Relaxed structures: IrPd8

Films of IrPd8 with (001) faces were cut to different thicknesses. Each has the bulk's composition, and bare surfaces. The in-plane lattice was held at the bulk's, and all atoms relaxed.

IrPd8 (I4/mmm), relaxed in r2SCAN (VASP):
{"group": "I4/mmm", "cell": {"a": 8.28, "c": 3.905}, "sites": [["Ir", "2a", 0, 0, 0], ["Pd", "8h", 0.1647, 0.1647, 0.5], ["Pd", "8i", 0, 0.3311, 0]]}

The (001) surface of IrPd8 (I4/mmm), 3.9 Å film, relaxed in r2SCAN (VASP):
18
Lattice="8.2803 0 0 0 8.2803 0 0 0 14.9329" pbc="T T F"
Pd 1.484 1.484 6.282
Pd 6.796 1.484 6.282
Pd 1.484 6.796 6.282
Pd 6.796 6.796 6.282
Pd 4.14 1.59 6.649
Pd 1.59 4.14 6.649
Pd 6.691 4.14 6.649
Pd 4.14 6.691 6.649
Ir 4.14 4.14 7.161
Ir 0 0 7.772
Pd 2.55 0 8.284
Pd 5.73 0 8.284
Pd 0 2.55 8.284
Pd 0 5.73 8.284
Pd 2.656 2.656 8.651
Pd 5.624 2.656 8.651
Pd 2.656 5.624 8.651
Pd 5.624 5.624 8.651

The (001) surface of IrPd8 (I4/mmm), 3.9 Å film, relaxed in PBEsol (VASP):
18
Lattice="8.2047 0 0 0 8.2047 0 0 0 14.9329" pbc="T T F"
Pd 1.446 1.446 6.346
Pd 6.759 1.446 6.346
Pd 1.446 6.759 6.346
Pd 6.759 6.759 6.346
Pd 4.102 1.531 6.629
Pd 1.531 4.102 6.629
Pd 6.674 4.102 6.629
Pd 4.102 6.674 6.629
Ir 4.102 4.102 7.04
Ir 0 0 7.893
Pd 2.572 0 8.304
Pd 5.633 0 8.304
Pd 0 2.572 8.304
Pd 0 5.633 8.304
Pd 2.656 2.656 8.587
Pd 5.548 2.656 8.587
Pd 2.656 5.548 8.587
Pd 5.548 5.548 8.587

The (001) surface of IrPd8 (I4/mmm), 5.8 Å film, relaxed in r2SCAN (VASP):
27
Lattice="8.2803 0 0 0 8.2803 0 0 0 16.8657" pbc="T T F"
Pd 1.362 1.362 6.543
Pd 6.918 1.362 6.543
Pd 4.14 1.475 6.457
Pd 1.475 4.14 6.457
Pd 6.805 4.14 6.457
Pd 4.14 6.805 6.457
Pd 1.362 6.918 6.543
Pd 6.918 6.918 6.543
Ir 4.14 4.14 6.639
Ir 0 0 8.433
Pd 2.806 0 8.433
Pd 5.474 0 8.433
Pd 0 2.806 8.433
Pd 2.76 2.76 8.433
Pd 5.52 2.76 8.433
Pd 0 5.474 8.433
Pd 2.76 5.52 8.433
Pd 5.52 5.52 8.433
Ir 4.14 4.14 10.227
Pd 1.362 1.362 10.323
Pd 6.918 1.362 10.323
Pd 1.362 6.918 10.323
Pd 6.918 6.918 10.323
Pd 4.14 1.475 10.409
Pd 1.475 4.14 10.409
Pd 6.805 4.14 10.409
Pd 4.14 6.805 10.409

The (001) surface of IrPd8 (I4/mmm), 5.8 Å film, relaxed in PBEsol (VASP):
27
Lattice="8.2047 0 0 0 8.2047 0 0 0 16.8657" pbc="T T F"
Pd 4.102 1.442 6.492
Pd 1.442 4.102 6.492
Pd 6.762 4.102 6.492
Pd 4.102 6.762 6.492
Pd 1.354 1.354 6.558
Pd 6.85 1.354 6.558
Ir 4.102 4.102 6.645
Pd 1.354 6.85 6.558
Pd 6.85 6.85 6.558
Ir 0 0 8.433
Pd 2.769 0 8.433
Pd 5.436 0 8.433
Pd 2.735 2.735 8.433
Pd 5.469 2.735 8.433
Pd 0 2.769 8.433
Pd 0 5.436 8.433
Pd 2.735 5.469 8.433
Pd 5.469 5.469 8.433
Ir 4.102 4.102 10.22
Pd 1.354 1.354 10.308
Pd 6.85 1.354 10.308
Pd 1.354 6.85 10.308
Pd 6.85 6.85 10.308
Pd 4.102 1.442 10.374
Pd 1.442 4.102 10.374
Pd 6.762 4.102 10.374
Pd 4.102 6.762 10.374

The (001) surface of IrPd8 (I4/mmm), 7.7 Å film, relaxed in r2SCAN (VASP):
36
Lattice="8.2803 0 0 0 8.2803 0 0 0 18.7986" pbc="T T F"
Pd 1.384 1.384 6.507
Pd 6.897 1.384 6.507
Pd 4.14 1.525 6.457
Pd 1.525 4.14 6.457
Pd 6.755 4.14 6.457
Pd 4.14 6.755 6.457
Pd 1.384 6.897 6.507
Pd 6.897 6.897 6.507
Ir 4.14 4.14 6.684
Ir 0 0 8.342
Pd 2.797 0 8.367
Pd 5.483 0 8.367
Pd 0 2.797 8.367
Pd 0 5.483 8.367
Pd 2.772 2.772 8.501
Pd 5.508 2.772 8.501
Pd 2.772 5.508 8.501
Pd 5.508 5.508 8.501
Pd 1.368 1.368 10.297
Pd 6.912 1.368 10.297
Pd 1.368 6.912 10.297
Pd 6.912 6.912 10.297
Pd 4.14 1.343 10.431
Pd 1.343 4.14 10.431
Pd 6.937 4.14 10.431
Pd 4.14 6.937 10.431
Ir 4.14 4.14 10.456
Ir 0 0 12.115
Pd 2.615 0 12.342
Pd 5.666 0 12.342
Pd 0 2.615 12.342
Pd 2.756 2.756 12.292
Pd 5.524 2.756 12.292
Pd 2.756 5.524 12.292
Pd 5.524 5.524 12.292
Pd 0 5.666 12.342

The (001) surface of IrPd8 (I4/mmm), 7.7 Å film, relaxed in PBEsol (VASP):
36
Lattice="8.2047 0 0 0 8.2047 0 0 0 18.7986" pbc="T T F"
Pd 1.373 1.373 6.54
Pd 6.832 1.373 6.54
Pd 4.102 1.484 6.499
Pd 1.484 4.102 6.499
Pd 6.721 4.102 6.499
Pd 4.102 6.721 6.499
Pd 1.373 6.832 6.54
Pd 6.832 6.832 6.54
Ir 4.102 4.102 6.687
Ir 0 0 8.366
Pd 2.763 0 8.387
Pd 5.442 0 8.387
Pd 0 2.763 8.387
Pd 0 5.442 8.387
Pd 2.746 2.746 8.498
Pd 5.459 2.746 8.498
Pd 2.746 5.459 8.498
Pd 5.459 5.459 8.498
Pd 1.356 1.356 10.301
Pd 6.848 1.356 10.301
Pd 1.356 6.848 10.301
Pd 6.848 6.848 10.301
Pd 4.102 1.34 10.411
Pd 1.34 4.102 10.411
Ir 4.102 4.102 10.433
Pd 6.865 4.102 10.411
Pd 4.102 6.865 10.411
Ir 0 0 12.112
Pd 2.618 0 12.3
Pd 5.586 0 12.3
Pd 0 2.618 12.3
Pd 2.73 2.73 12.259
Pd 5.475 2.73 12.259
Pd 2.73 5.475 12.259
Pd 5.475 5.475 12.259
Pd 0 5.586 12.3
